Relaxed surfaces of TaNi5Be2 (P4/mmm)

Miller indices refer to the conventional cell with roughly a = 3.6 Å, c = 6.3 Å. A slab's termination, or an adsorbate's site, needn't be the most stable one. Unless it was free, the lattice is the bulk crystal's, which may come from another functional.

A (112) slab (8 Be, 20 Ni and 4 Ta atoms), relaxed in r2SCAN:
32
Lattice="5.1236 0 0 0 8.1402 0 0 0 21.1699" pbc="T T F"
Be 2.562 0.876 7.523
Ni 1.29 2.777 7.523
Ni 3.834 2.777 7.523
Be 0 0.817 7.578
Ni 2.562 4.981 7.649
Ta 0 4.995 7.732
Ni 1.316 7.152 7.757
Ni 3.808 7.152 7.757
Ni 1.275 1.109 9.402
Ni 3.848 1.109 9.402
Ta 2.562 3.349 9.543
Be 0 7.364 9.457
Be 2.562 7.385 9.539
Ni 0 3.32 9.614
Ni 1.28 5.524 9.821
Ni 3.844 5.524 9.821
Ni 1.282 7.609 11.349
Ni 3.841 7.609 11.349
Ta 0 1.645 11.627
Ni 2.562 1.673 11.556
Be 0 5.749 11.631
Be 2.562 5.77 11.712
Ni 1.287 3.884 11.768
Ni 3.837 3.884 11.768
Ni 1.246 5.981 13.413
Ni 3.878 5.981 13.413
Ta 2.562 8.138 13.438
Ni 0 0.013 13.521
Ni 1.272 2.216 13.647
Ni 3.852 2.216 13.647
Be 0 4.118 13.647
Be 2.562 4.176 13.592

A (112) slab with H added as an adsorbate (8 Be, 1 H, 20 Ni and 4 Ta atoms), relaxed in r2SCAN with the first 16 atoms held:
33
Lattice="5.1236 0 0 0 8.1402 0 0 0 21.1699" pbc="T T F"
Be 0 0.817 6.328
Be 2.562 0.876 6.273
Ni 1.29 2.777 6.273
Ni 3.834 2.777 6.273
Ni 2.562 4.981 6.399
Ta 0 4.995 6.482
Ni 1.316 7.152 6.507
Ni 3.808 7.152 6.507
Ni 1.275 1.109 8.152
Ni 3.848 1.109 8.152
Be 0 7.364 8.207
Ta 2.562 3.349 8.293
Be 2.562 7.385 8.289
Ni 0 3.32 8.364
Ni 1.28 5.524 8.571
Ni 3.844 5.524 8.571
Ni 1.279 7.609 10.108
Ni 3.845 7.609 10.108
Ni 2.562 1.676 10.297
Ta 0 1.657 10.372
Be 0 5.757 10.367
Ni 1.277 3.895 10.519
Ni 3.846 3.895 10.519
Be 2.562 5.779 10.487
Ta 2.562 0.013 12.192
Ni 1.23 6.001 12.196
Ni 3.894 6.001 12.196
Ni 0 0.038 12.255
Be 2.562 4.17 12.308
Ni 1.269 2.229 12.39
Ni 3.855 2.229 12.39
Be 0 4.146 12.442
H 0 5.589 13.261

A (112) slab with H added as an adsorbate (8 Be, 1 H, 20 Ni and 4 Ta atoms), relaxed in r2SCAN with the first 16 atoms held:
33
Lattice="5.1236 0 0 0 8.1402 0 0 0 21.1699" pbc="T T F"
Be 0 0.817 6.328
Be 2.562 0.876 6.273
Ni 1.29 2.777 6.273
Ni 3.834 2.777 6.273
Ni 2.562 4.981 6.399
Ta 0 4.995 6.482
Ni 1.316 7.152 6.507
Ni 3.808 7.152 6.507
Ni 1.275 1.109 8.152
Ni 3.848 1.109 8.152
Be 0 7.364 8.207
Ta 2.562 3.349 8.293
Be 2.562 7.385 8.289
Ni 0 3.32 8.364
Ni 1.28 5.524 8.571
Ni 3.844 5.524 8.571
Ni 1.284 7.613 10.099
Ni 3.84 7.613 10.099
Ni 2.562 1.676 10.3
Ta 0 1.652 10.375
Be 0 5.759 10.371
Ni 1.28 3.893 10.526
Ni 3.843 3.893 10.526
Be 2.562 5.779 10.479
Ni 1.235 5.956 12.201
Ni 3.889 5.956 12.201
Ta 2.562 8.123 12.188
Be 2.562 4.149 12.334
Ni 0 8.123 12.284
Ni 1.276 2.192 12.403
Ni 3.848 2.192 12.403
Be 0 4.073 12.393
H 0 6.586 13.178

A (112) slab with H added as an adsorbate (8 Be, 1 H, 20 Ni and 4 Ta atoms), relaxed in r2SCAN with the first 16 atoms held:
33
Lattice="5.1236 0 0 0 8.1402 0 0 0 21.1699" pbc="T T F"
Be 0 0.817 6.328
Be 2.562 0.876 6.273
Ni 1.29 2.777 6.273
Ni 3.834 2.777 6.273
Ni 2.562 4.981 6.399
Ta 0 4.995 6.482
Ni 1.316 7.152 6.507
Ni 3.808 7.152 6.507
Ni 1.275 1.109 8.152
Ni 3.848 1.109 8.152
Be 0 7.364 8.207
Ta 2.562 3.349 8.293
Be 2.562 7.385 8.289
Ni 0 3.32 8.364
Ni 1.28 5.524 8.571
Ni 3.844 5.524 8.571
Ni 1.284 7.616 10.092
Ni 3.84 7.616 10.092
Ni 2.562 1.665 10.281
Ta 0 1.658 10.403
Be 0 5.757 10.38
Ni 1.292 3.883 10.518
Ni 3.832 3.883 10.518
Be 2.562 5.778 10.458
Ta 2.562 0.035 12.225
Ni 1.254 5.985 12.153
Ni 3.869 5.985 12.153
Ni 0 8.122 12.233
Ni 1.319 2.242 12.425
Ni 3.805 2.242 12.425
Be 0 4.098 12.368
Be 2.562 4.17 12.361
H 2.561 1.66 13.472

A (112) slab with N added as an adsorbate (8 Be, 1 N, 20 Ni and 4 Ta atoms), relaxed in r2SCAN with the first 16 atoms held:
33
Lattice="5.1236 0 0 0 8.1402 0 0 0 21.1699" pbc="T T F"
Be 0 0.817 6.328
Be 2.562 0.876 6.273
Ni 1.29 2.777 6.273
Ni 3.834 2.777 6.273
Ni 2.562 4.981 6.399
Ta 0 4.995 6.482
Ni 1.316 7.152 6.507
Ni 3.808 7.152 6.507
Ni 1.275 1.109 8.152
Ni 3.848 1.109 8.152
Be 0 7.364 8.207
Ta 2.562 3.349 8.293
Be 2.562 7.385 8.289
Ni 0 3.32 8.364
Ni 1.28 5.524 8.571
Ni 3.844 5.524 8.571
Ni 1.28 7.604 10.104
Ni 3.837 7.631 10.08
Ni 2.554 1.681 10.298
Be 0.002 5.771 10.332
Ta 0.004 1.656 10.375
Be 2.565 5.781 10.42
Ni 3.848 3.89 10.525
Ni 1.293 3.901 10.559
Ni 1.247 5.966 12.149
Ni 3.899 6.062 12.077
Ta 2.54 0.028 12.186
Ni 0.001 0.019 12.254
Ni 3.842 2.149 12.387
Ni 1.233 2.226 12.459
Be 2.78 4.203 12.453
Be 4.911 4.15 12.58
N 1.293 4.142 12.83

A (112) slab with N added as an adsorbate (8 Be, 1 N, 20 Ni and 4 Ta atoms), relaxed in r2SCAN with the first 16 atoms held:
33
Lattice="5.1236 0 0 0 8.1402 0 0 0 21.1699" pbc="T T F"
Be 0 0.817 6.328
Be 2.562 0.876 6.273
Ni 1.29 2.777 6.273
Ni 3.834 2.777 6.273
Ni 2.562 4.981 6.399
Ta 0 4.995 6.482
Ni 1.316 7.152 6.507
Ni 3.808 7.152 6.507
Ni 1.275 1.109 8.152
Ni 3.848 1.109 8.152
Be 0 7.364 8.207
Ta 2.562 3.349 8.293
Be 2.562 7.385 8.289
Ni 0 3.32 8.364
Ni 1.28 5.524 8.571
Ni 3.844 5.524 8.571
Ni 1.302 7.627 10.111
Ni 3.873 7.618 10.098
Ni 2.549 1.673 10.304
Be 0.008 5.763 10.349
Ta 5.1 1.661 10.358
Be 2.567 5.781 10.436
Ni 1.281 3.877 10.519
Ni 3.829 3.896 10.5
Ni 1.26 5.979 12.12
Ni 3.9 5.961 12.127
Be 0.007 4.135 12.336
Be 2.538 4.184 12.322
Ta 2.586 8.129 12.32
Ni 5.1 0.031 12.354
Ni 3.802 2.283 12.37
Ni 1.233 2.306 12.466
N 1.28 0.774 13.456
